Relaxed structures: Im-3m Li(110) on C2/m Ti8Se3(001)

15 cells of Li(110) on 3 of Ti8Se3(001), with [2-2-1] along [010]; the film is strained by +3.5% and −1.3% in the plane and −1.6% along its normal. The learned potential PET-MAD placed the film on the substrate, for up to three pairs of terminations. DFT then relaxed up to 6 Å on each side of the interface, with the rest of the substrate held and the rest of the film rigid, and the same atoms of each slab alone.

The interface (Li75Se36Ti96), relaxed in r2SCAN+rVV10:
207
Lattice="10.286 0 0 -1.7143 12.7163 0 0 0 40.32" pbc="T T F"
Se 1.71 6.778 6.979
Se 5.139 6.778 6.979
Se 8.567 6.778 6.979
Ti -0.004 4.858 7.117
Ti 3.425 4.858 7.117
Ti 6.853 4.858 7.117
Ti -0.007 11.392 7.282
Ti 3.421 11.392 7.282
Ti 6.85 11.392 7.282
Ti -0.003 0.972 7.43
Ti 3.426 0.972 7.43
Ti 6.854 0.972 7.43
Se 1.712 2.978 7.507
Se 5.141 2.978 7.507
Se 8.57 2.978 7.507
Ti 1.709 9.156 8.059
Ti 5.137 9.156 8.059
Ti 8.566 9.156 8.059
Ti -0.002 6.845 9.004
Ti 3.427 6.845 9.004
Ti 6.855 6.845 9.004
Ti 1.716 11.646 9.355
Ti 5.144 11.646 9.355
Ti 8.573 11.646 9.355
Ti 1.714 1.2 9.543
Ti 5.143 1.2 9.543
Ti 8.571 1.2 9.543
Ti 0 3.489 9.558
Ti 3.429 3.489 9.558
Ti 6.857 3.489 9.558
Ti 0 9.481 10.135
Ti 3.429 9.481 10.135
Ti 6.857 9.481 10.135
Se 1.714 5.331 10.238
Se 5.143 5.331 10.238
Se 8.572 5.331 10.238
Ti 1.713 7.758 11.298
Ti 5.142 7.758 11.298
Ti 8.571 7.758 11.298
Se 0 11.919 11.259
Se 3.429 11.919 11.259
Se 6.857 11.919 11.259
Ti 0 1.075 11.819
Ti 3.429 1.075 11.819
Ti 6.857 1.075 11.819
Ti 1.714 3.363 11.949
Ti 5.143 3.363 11.949
Ti 8.572 3.363 11.949
Ti 0 5.615 12.15
Ti 3.429 5.615 12.15
Ti 6.857 5.615 12.15
Ti 1.714 10.366 12.436
Ti 5.143 10.366 12.436
Ti 8.572 10.366 12.436
Ti 0 8.215 13.356
Ti 3.429 8.215 13.356
Ti 6.857 8.215 13.356
Se 1.714 1.461 13.763
Se 5.143 1.461 13.763
Se 8.572 1.461 13.763
Ti 0 3.376 14.32
Ti 3.429 3.376 14.32
Ti 6.857 3.376 14.32
Ti 1.714 6.064 14.253
Ti 5.143 6.064 14.253
Ti 8.572 6.064 14.253
Se 0 10.715 14.351
Se 3.429 10.715 14.351
Se 6.857 10.715 14.351
Ti 1.714 12.626 14.925
Ti 5.143 12.626 14.925
Ti 8.572 12.626 14.925
Se 0 7.293 15.835
Se 3.429 7.293 15.835
Se 6.857 7.293 15.835
Ti 1.714 9.288 15.765
Ti 5.143 9.288 15.765
Ti 8.572 9.288 15.765
Se 1.714 4.266 16.088
Se 5.143 4.266 16.088
Se 8.572 4.266 16.088
Ti 1.714 1.664 16.468
Ti 5.143 1.664 16.468
Ti 8.572 1.664 16.468
Ti 0 11.467 16.854
Ti 3.429 11.467 16.854
Ti 6.857 11.467 16.854
Ti 1.717 6.354 17.62
Ti 5.142 6.365 17.617
Ti 8.58 6.377 17.608
Ti 0.002 3.599 17.903
Ti 3.427 3.584 17.91
Ti 6.854 3.612 17.89
Ti 0.01 8.588 18.104
Ti 3.417 8.577 18.103
Ti 6.868 8.583 18.096
Ti 0.011 0.338 18.313
Ti 6.854 0.307 18.305
Ti 3.408 0.351 18.322
Se 1.713 10.425 18.393
Se 5.141 10.394 18.369
Se 8.579 10.419 18.385
Ti 8.543 1.943 19.403
Ti 5.172 1.891 19.516
Se 8.565 4.543 19.609
Ti 1.683 1.832 19.71
Se 1.707 4.459 19.692
Se 5.163 4.5 19.659
Ti 3.424 6.334 19.871
Ti 0.019 6.354 19.866
Ti 6.854 6.369 19.854
Ti 0.006 11.445 20.117
Ti 3.428 11.384 20.106
Ti 6.848 11.361 20.104
Ti 1.722 8.621 20.382
Ti 5.135 8.611 20.37
Ti 8.588 8.622 20.369
Ti 3.524 0.63 21.246
Ti 6.885 0.616 21.214
Ti 10.064 0.625 21.241
Ti -0.158 3.465 21.302
Ti 3.503 3.451 21.309
Ti 6.95 3.468 21.305
Se 5.131 10.742 21.905
Se 1.717 10.766 21.928
Se 8.582 10.775 21.907
Ti 1.7 5.612 22.035
Ti 5.16 5.647 22.014
Ti 8.556 5.668 22.01
Se 0.022 7.623 22.177
Se 3.428 7.593 22.182
Se 6.87 7.653 22.152
Li 1.546 2.034 23.114
Li 5.09 2.058 23.39
Li 0.022 11.887 23.441
Li 8.304 1.849 23.548
Li 6.856 11.66 23.503
Li 3.476 11.782 23.514
Li 5.167 8.876 23.616
Li 8.698 8.981 23.632
Li 1.775 8.91 23.685
Li -0.519 4.029 24.123
Li 2.988 3.981 24.091
Li 6.495 4.25 24.154
Li 3.609 6.514 24.415
Li 0.161 6.586 24.428
Li 7.079 6.812 24.441
Li 2.551 1.294 25.925
Li 10.02 1.825 26.14
Li 5.287 0.69 26.167
Li 4.331 9.736 26.349
Li 1.633 10.787 26.277
Li -1.279 11.477 26.263
Li 6.138 12.309 26.341
Li 1.3 4.658 26.401
Li 7.155 9.067 26.391
Li 7.279 2.937 26.495
Li 4.37 3.881 26.478
Li 8.562 5.632 26.493
Li -0.321 8.396 26.46
Li 5.441 6.531 26.593
Li 2.387 7.408 26.587
Li -0.056 0.528 28.821
Li 7.372 1.375 28.821
Li 4.515 2.223 28.821
Li 1.658 3.071 28.821
Li 9.087 3.919 28.821
Li 6.23 4.766 28.821
Li 3.372 5.614 28.821
Li 0.515 6.462 28.821
Li 7.944 7.31 28.821
Li 5.087 8.158 28.821
Li 2.229 9.005 28.821
Li -0.628 9.853 28.821
Li 6.801 10.701 28.821
Li 3.944 11.549 28.821
Li 1.087 12.396 28.821
Li 5.086 0.529 31.207
Li 2.229 1.376 31.207
Li 9.658 2.224 31.207
Li 6.8 3.072 31.207
Li 3.943 3.92 31.207
Li 1.086 4.767 31.207
Li 8.515 5.615 31.207
Li 5.657 6.463 31.207
Li 2.8 7.311 31.207
Li -0.057 8.158 31.207
Li 7.372 9.006 31.207
Li 4.514 9.854 31.207
Li 1.657 10.702 31.207
Li -1.2 11.549 31.207
Li 6.229 12.397 31.207
Li -0.061 0.529 33.54
Li 7.368 1.377 33.54
Li 4.51 2.224 33.54
Li 1.653 3.072 33.54
Li 9.082 3.92 33.54
Li 6.225 4.768 33.54
Li 3.368 5.615 33.54
Li 0.51 6.463 33.54
Li 7.939 7.311 33.54
Li 5.082 8.159 33.54
Li 2.225 9.006 33.54
Li -0.633 9.854 33.54
Li 6.796 10.702 33.54
Li 3.939 11.55 33.54
Li 1.082 12.397 33.54

The strained slab of Im-3m Li(110) alone (Li75), relaxed in r2SCAN+rVV10:
75
Lattice="10.286 0 0 -1.7143 12.7163 0 0 0 23.04" pbc="T T F"
Li -0.066 0.488 6.804
Li 7.363 1.336 6.804
Li 4.505 2.183 6.804
Li 1.648 3.031 6.804
Li 9.077 3.879 6.804
Li 6.22 4.727 6.804
Li 3.362 5.574 6.804
Li 0.505 6.422 6.804
Li 7.934 7.27 6.804
Li 5.077 8.118 6.804
Li 2.22 8.965 6.804
Li -0.638 9.813 6.804
Li 6.791 10.661 6.804
Li 3.934 11.509 6.804
Li 1.077 12.356 6.804
Li 5.082 0.488 9.136
Li 2.224 1.335 9.136
Li 9.653 2.183 9.136
Li 6.796 3.031 9.136
Li 3.939 3.879 9.136
Li 1.081 4.726 9.136
Li 8.51 5.574 9.136
Li 5.653 6.422 9.136
Li 2.796 7.27 9.136
Li -0.061 8.117 9.136
Li 7.367 8.965 9.136
Li 4.51 9.813 9.136
Li 1.653 10.661 9.136
Li -1.204 11.508 9.136
Li 6.225 12.356 9.136
Li -0.06 0.486 11.517
Li 7.368 1.334 11.517
Li 4.511 2.182 11.517
Li 1.654 3.03 11.517
Li 9.083 3.877 11.517
Li 6.226 4.725 11.517
Li 3.368 5.573 11.517
Li 0.511 6.421 11.517
Li 7.94 7.268 11.517
Li 5.083 8.116 11.517
Li 2.225 8.964 11.517
Li -0.632 9.812 11.517
Li 6.797 10.659 11.517
Li 3.94 11.507 11.517
Li 1.082 12.355 11.517
Li 5.082 0.487 13.902
Li 2.225 1.335 13.902
Li 9.653 2.183 13.902
Li 6.796 3.03 13.902
Li 3.939 3.878 13.902
Li 1.082 4.726 13.902
Li 8.511 5.574 13.902
Li 5.653 6.421 13.902
Li 2.796 7.269 13.902
Li -0.061 8.117 13.902
Li 7.368 8.965 13.902
Li 4.51 9.812 13.902
Li 1.653 10.66 13.902
Li -1.204 11.508 13.902
Li 6.225 12.356 13.902
Li -0.065 0.487 16.235
Li 7.364 1.335 16.235
Li 4.506 2.183 16.235
Li 1.649 3.031 16.235
Li 9.078 3.878 16.235
Li 6.221 4.726 16.235
Li 3.363 5.574 16.235
Li 0.506 6.422 16.235
Li 7.935 7.269 16.235
Li 5.078 8.117 16.235
Li 2.22 8.965 16.235
Li -0.637 9.813 16.235
Li 6.792 10.66 16.235
Li 3.935 11.508 16.235
Li 1.078 12.356 16.235

The interface (Li75Se36Ti96), relaxed in r2SCAN+rVV10:
207
Lattice="10.286 0 0 -1.7143 12.7163 0 0 0 40.32" pbc="T T F"
Se -0.004 7.343 6.889
Se 3.425 7.343 6.889
Se 6.854 7.343 6.889
Se 1.714 4.068 7.142
Se 5.143 4.068 7.142
Se 8.571 4.068 7.142
Ti 1.711 9.231 7.13
Ti 5.14 9.231 7.13
Ti 8.569 9.231 7.13
Ti 1.72 1.637 7.755
Ti 5.148 1.637 7.755
Ti 8.577 1.637 7.755
Ti -0.004 11.416 7.821
Ti 3.425 11.416 7.821
Ti 6.853 11.416 7.821
Ti 1.711 6.268 8.534
Ti 5.14 6.268 8.534
Ti 8.569 6.268 8.534
Ti 0.002 3.529 8.977
Ti 3.43 3.529 8.977
Ti 6.859 3.529 8.977
Ti -0.002 8.559 9.216
Ti 3.426 8.559 9.216
Ti 6.855 8.559 9.216
Ti 0.001 0.319 9.419
Ti 3.43 0.319 9.419
Ti 6.859 0.319 9.419
Se 1.713 10.407 9.452
Se 5.141 10.407 9.452
Se 8.57 10.407 9.452
Se 1.714 4.555 10.651
Se 5.143 4.555 10.651
Se 8.571 4.555 10.651
Ti 1.717 1.847 10.758
Ti 5.146 1.847 10.758
Ti 8.575 1.847 10.758
Ti -0.002 6.392 10.923
Ti 3.426 6.392 10.923
Ti 6.855 6.392 10.923
Ti -0.002 11.406 11.14
Ti 3.427 11.406 11.14
Ti 6.856 11.406 11.14
Ti 1.712 8.626 11.49
Ti 5.141 8.626 11.49
Ti 8.57 8.626 11.49
Ti 0 3.524 12.191
Ti 3.429 3.524 12.191
Ti 6.857 3.524 12.191
Ti 0 0.612 12.578
Ti 3.429 0.612 12.578
Ti 6.857 0.612 12.578
Se 1.714 10.726 12.957
Se 5.143 10.726 12.957
Se 8.572 10.726 12.957
Se 0 7.699 13.21
Se 3.429 7.699 13.21
Se 6.857 7.699 13.21
Ti 1.714 5.704 13.28
Ti 5.143 5.704 13.28
Ti 8.572 5.704 13.28
Ti 1.714 2.366 14.12
Ti 5.143 2.366 14.12
Ti 8.572 2.366 14.12
Se 0 4.277 14.694
Se 3.429 4.277 14.694
Se 6.857 4.277 14.694
Ti 0 11.616 14.725
Ti 3.429 11.616 14.725
Ti 6.857 11.616 14.725
Ti 1.714 8.928 14.792
Ti 5.143 8.928 14.792
Ti 8.572 8.928 14.792
Se 0 0.815 15.282
Se 3.429 0.815 15.282
Se 6.857 0.815 15.282
Ti 0 6.777 15.689
Ti 3.429 6.777 15.689
Ti 6.857 6.777 15.689
Ti 1.714 4.626 16.609
Ti 5.143 4.626 16.609
Ti 8.572 4.626 16.609
Ti 0 9.377 16.895
Ti 3.429 9.377 16.895
Ti 6.857 9.377 16.895
Ti 1.714 11.629 17.096
Ti 5.143 11.629 17.096
Ti 8.572 11.629 17.096
Ti 1.711 1.194 17.195
Ti 5.147 1.192 17.195
Ti 8.571 1.196 17.205
Ti 1.711 7.201 17.742
Ti 5.146 7.201 17.742
Ti 8.572 7.207 17.736
Se -0.002 3.058 17.774
Se 3.43 3.055 17.76
Se 6.859 3.058 17.776
Se 1.711 9.647 18.837
Se 5.146 9.647 18.837
Se 8.57 9.65 18.84
Ti 3.428 5.535 18.944
Ti -0.012 5.52 18.959
Ti 6.867 5.523 18.957
Ti 3.431 1.08 19.518
Ti -0.008 11.507 19.468
Ti 3.436 11.502 19.471
Ti 6.855 11.511 19.486
Ti -0.003 1.109 19.555
Ti 6.862 1.11 19.561
Ti 8.57 3.344 19.709
Ti 1.732 3.357 19.673
Ti 5.127 3.357 19.678
Ti -0.01 8.113 20.068
Ti 3.429 8.122 20.066
Ti 6.867 8.114 20.068
Ti 1.717 5.812 21.018
Ti 5.141 5.81 21.027
Ti 8.564 5.786 21.055
Se 1.713 11.969 21.407
Se 5.147 11.996 21.43
Se 8.574 12.012 21.426
Ti 0.072 3.537 21.714
Ti 3.428 3.531 21.747
Ti 6.782 3.506 21.726
Ti 5.112 1.249 21.807
Ti 1.756 1.259 21.812
Ti 8.573 1.305 21.892
Se 1.698 8.287 22.057
Se 5.153 8.305 22.051
Se 8.575 8.287 22.084
Ti -0.012 10.269 22.292
Ti 3.421 10.252 22.273
Ti 6.873 10.271 22.251
Li 3.462 6.95 23.334
Li -0.081 6.808 23.447
Li 6.865 6.878 23.393
Li -1.657 12.328 23.918
Li 8.506 4.276 23.966
Li 5.149 4.616 24.029
Li 1.857 4.771 23.994
Li 1.769 12.137 23.958
Li 5.183 12.055 23.955
Li 0.498 2.371 24.229
Li 6.481 2.025 24.25
Li 3.466 2.205 24.256
Li 1.638 9.027 24.42
Li 5.14 9.1 24.438
Li 8.508 9.22 24.453
Li 0.355 10.831 26.116
Li 8.711 1.933 26.179
Li 7.58 5.791 26.282
Li 4.759 6.471 26.319
Li 3.382 10.036 26.327
Li 7.832 11.398 26.332
Li 0.083 4.658 26.427
Li 2.028 7.024 26.404
Li 4.368 0.567 26.495
Li 1.428 1.16 26.516
Li 3.033 3.88 26.571
Li -0.659 7.973 26.585
Li 5.249 12.28 26.644
Li 5.964 3.208 26.66
Li 6.595 8.848 26.675
Li 9.322 0.451 28.879
Li 6.465 1.298 28.879
Li 3.607 2.146 28.879
Li 0.75 2.994 28.879
Li 8.179 3.842 28.879
Li 5.322 4.689 28.879
Li 2.465 5.537 28.879
Li -0.393 6.385 28.879
Li 7.036 7.233 28.879
Li 4.179 8.08 28.879
Li 1.322 8.928 28.879
Li 8.75 9.776 28.879
Li 5.893 10.624 28.879
Li 3.036 11.471 28.879
Li 0.179 12.319 28.879
Li 4.178 0.451 31.264
Li 1.321 1.299 31.264
Li 8.75 2.147 31.264
Li 5.892 2.995 31.264
Li 3.035 3.842 31.264
Li 0.178 4.69 31.264
Li 7.607 5.538 31.264
Li 4.75 6.386 31.264
Li 1.892 7.233 31.264
Li -0.965 8.081 31.264
Li 6.464 8.929 31.264
Li 3.607 9.777 31.264
Li 0.749 10.624 31.264
Li 8.178 11.472 31.264
Li 5.321 12.32 31.264
Li 9.317 0.452 33.597
Li 6.46 1.299 33.597
Li 3.603 2.147 33.597
Li 0.745 2.995 33.597
Li 8.174 3.843 33.597
Li 5.317 4.69 33.597
Li 2.46 5.538 33.597
Li -0.398 6.386 33.597
Li 7.031 7.234 33.597
Li 4.174 8.081 33.597
Li 1.317 8.929 33.597
Li 8.746 9.777 33.597
Li 5.888 10.625 33.597
Li 3.031 11.472 33.597
Li 0.174 12.32 33.597

The interface (Li75Se36Ti96), relaxed in r2SCAN+rVV10:
207
Lattice="10.286 0 0 -1.7143 12.7163 0 0 0 40.32" pbc="T T F"
Se 1.716 4.22 6.634
Se 5.144 4.22 6.634
Se 8.573 4.22 6.634
Ti 1.715 1.72 7.196
Ti 5.144 1.72 7.196
Ti 8.573 1.72 7.196
Ti -0.003 11.645 7.343
Ti 3.426 11.645 7.343
Ti 6.855 11.645 7.343
Ti 1.709 6.259 8.165
Ti 5.138 6.259 8.165
Ti 8.566 6.259 8.165
Ti 0.003 3.554 8.463
Ti 3.431 3.554 8.463
Ti 6.86 3.554 8.463
Ti -0.004 8.536 8.601
Ti 3.424 8.536 8.601
Ti 6.853 8.536 8.601
Ti 0.001 0.354 8.828
Ti 3.429 0.354 8.828
Ti 6.858 0.354 8.828
Se 1.712 10.424 8.81
Se 5.14 10.424 8.81
Se 8.569 10.424 8.81
Ti 1.718 1.832 10.2
Ti 5.146 1.832 10.2
Ti 8.575 1.832 10.2
Se 1.716 4.532 10.159
Se 5.145 4.532 10.159
Se 8.574 4.532 10.159
Ti 0 6.397 10.355
Ti 3.429 6.397 10.355
Ti 6.858 6.397 10.355
Ti -0.001 11.411 10.545
Ti 3.427 11.411 10.545
Ti 6.856 11.411 10.545
Ti 1.714 8.636 10.861
Ti 5.143 8.636 10.861
Ti 8.571 8.636 10.861
Ti 0.003 3.516 11.669
Ti 3.431 3.516 11.669
Ti 6.86 3.516 11.669
Ti 0 0.612 12.005
Ti 3.429 0.612 12.005
Ti 6.857 0.612 12.005
Se 1.714 10.726 12.384
Se 5.143 10.726 12.384
Se 8.572 10.726 12.384
Se 0 7.699 12.637
Se 3.429 7.699 12.637
Se 6.857 7.699 12.637
Ti 1.714 5.704 12.707
Ti 5.143 5.704 12.707
Ti 8.572 5.704 12.707
Ti 1.714 2.366 13.547
Ti 5.143 2.366 13.547
Ti 8.572 2.366 13.547
Se 0 4.277 14.121
Se 3.429 4.277 14.121
Se 6.857 4.277 14.121
Ti 1.714 8.928 14.219
Ti 5.143 8.928 14.219
Ti 8.572 8.928 14.219
Ti 0 11.616 14.152
Ti 3.429 11.616 14.152
Ti 6.857 11.616 14.152
Se 0 0.815 14.709
Se 3.429 0.815 14.709
Se 6.857 0.815 14.709
Ti 0 6.777 15.116
Ti 3.429 6.777 15.116
Ti 6.857 6.777 15.116
Ti 1.714 4.626 16.036
Ti 5.143 4.626 16.036
Ti 8.572 4.626 16.036
Ti 0 9.377 16.322
Ti 3.429 9.377 16.322
Ti 6.857 9.377 16.322
Ti 1.714 11.629 16.523
Ti 5.143 11.629 16.523
Ti 8.572 11.629 16.523
Ti 1.714 1.2 16.653
Ti 5.143 1.2 16.653
Ti 8.572 1.2 16.653
Ti 1.714 7.192 17.163
Ti 5.143 7.192 17.163
Ti 8.572 7.192 17.163
Se 0 3.065 17.257
Se 3.429 3.065 17.257
Se 6.857 3.065 17.257
Se 1.712 9.647 18.262
Se 5.142 9.647 18.261
Se 8.571 9.647 18.261
Ti -0.002 5.503 18.385
Ti 3.428 5.506 18.383
Ti 6.853 5.509 18.386
Ti -0.004 1.039 18.932
Ti 3.425 1.041 18.924
Ti 6.859 1.033 18.922
Ti -0.004 11.492 18.893
Ti 3.427 11.493 18.893
Ti 6.857 11.488 18.894
Ti 1.717 3.308 19.171
Ti 5.144 3.312 19.187
Ti 8.563 3.31 19.171
Ti 3.424 8.145 19.512
Ti -0.005 8.15 19.515
Ti 6.86 8.152 19.517
Ti 1.701 6.015 20.451
Ti 5.146 5.978 20.478
Ti 8.571 6.021 20.462
Se 1.708 12.003 20.841
Se 5.144 11.981 20.842
Se 8.565 11.976 20.849
Ti 1.69 1.28 21.104
Ti 5.152 1.274 21.095
Ti 8.57 1.275 21.107
Ti -0.012 3.719 21.245
Ti 3.43 3.699 21.295
Ti 6.864 3.715 21.296
Se 1.709 8.48 21.504
Se 5.143 8.479 21.465
Se 8.569 8.511 21.5
Ti 0.027 10.379 21.873
Ti 3.405 10.379 21.856
Ti 6.848 10.395 21.905
Ti 3.404 6.827 22.503
Ti -0.019 6.854 22.539
Ti 6.886 6.869 22.563
Se 1.69 4.858 22.89
Se 8.582 4.889 22.91
Se 5.146 4.932 22.985
Li 3.423 0.137 23.311
Li 5.151 12.709 23.334
Li 8.502 12.573 23.391
Li 1.558 2.339 23.839
Li 5.239 2.379 23.795
Li 8.643 2.43 23.774
Li 5.191 9.064 23.901
Li 8.454 9.001 24.044
Li 1.796 8.684 24.1
Li 0.129 10.923 24.637
Li 3.23 10.966 24.612
Li 3.323 4.409 24.679
Li 6.959 4.633 24.745
Li 0.026 4.822 24.743
Li 4.996 6.627 24.893
Li 6.465 11.186 25.352
Li -0.259 7.457 26.277
Li 9.812 1.153 26.398
Li 7.158 7.649 26.426
Li 2.384 0.288 26.534
Li 7.002 2.066 26.518
Li 2.494 6.495 26.54
Li 4.106 2.569 26.716
Li 4.414 8.863 26.696
Li 1.294 3.547 26.905
Li 1.596 9.768 26.896
Li 8.817 10.413 26.881
Li 3.706 12.326 26.857
Li 8.626 4.542 26.997
Li 5.393 5.146 27.09
Li 7.364 0.269 29.136
Li 4.507 1.117 29.136
Li 1.65 1.964 29.136
Li 9.079 2.812 29.136
Li 6.221 3.66 29.136
Li 3.364 4.508 29.136
Li 0.507 5.355 29.136
Li 7.936 6.203 29.136
Li 5.078 7.051 29.136
Li 2.221 7.899 29.136
Li -0.636 8.746 29.136
Li 6.793 9.594 29.136
Li 3.936 10.442 29.136
Li 1.078 11.29 29.136
Li 8.507 12.137 29.136
Li 2.22 0.27 31.521
Li 9.649 1.117 31.521
Li 6.792 1.965 31.521
Li 3.935 2.813 31.521
Li 1.077 3.661 31.521
Li 8.506 4.508 31.521
Li 5.649 5.356 31.521
Li 2.792 6.204 31.521
Li -0.065 7.052 31.521
Li 7.363 7.899 31.521
Li 4.506 8.747 31.521
Li 1.649 9.595 31.521
Li -1.208 10.443 31.521
Li 6.22 11.29 31.521
Li 3.363 12.138 31.521
Li 7.359 0.27 33.855
Li 4.502 1.118 33.855
Li 1.645 1.965 33.855
Li 9.074 2.813 33.855
Li 6.216 3.661 33.855
Li 3.359 4.509 33.855
Li 0.502 5.356 33.855
Li 7.931 6.204 33.855
Li 5.074 7.052 33.855
Li 2.216 7.9 33.855
Li -0.641 8.747 33.855
Li 6.788 9.595 33.855
Li 3.931 10.443 33.855
Li 1.073 11.291 33.855
Li 8.502 12.138 33.855
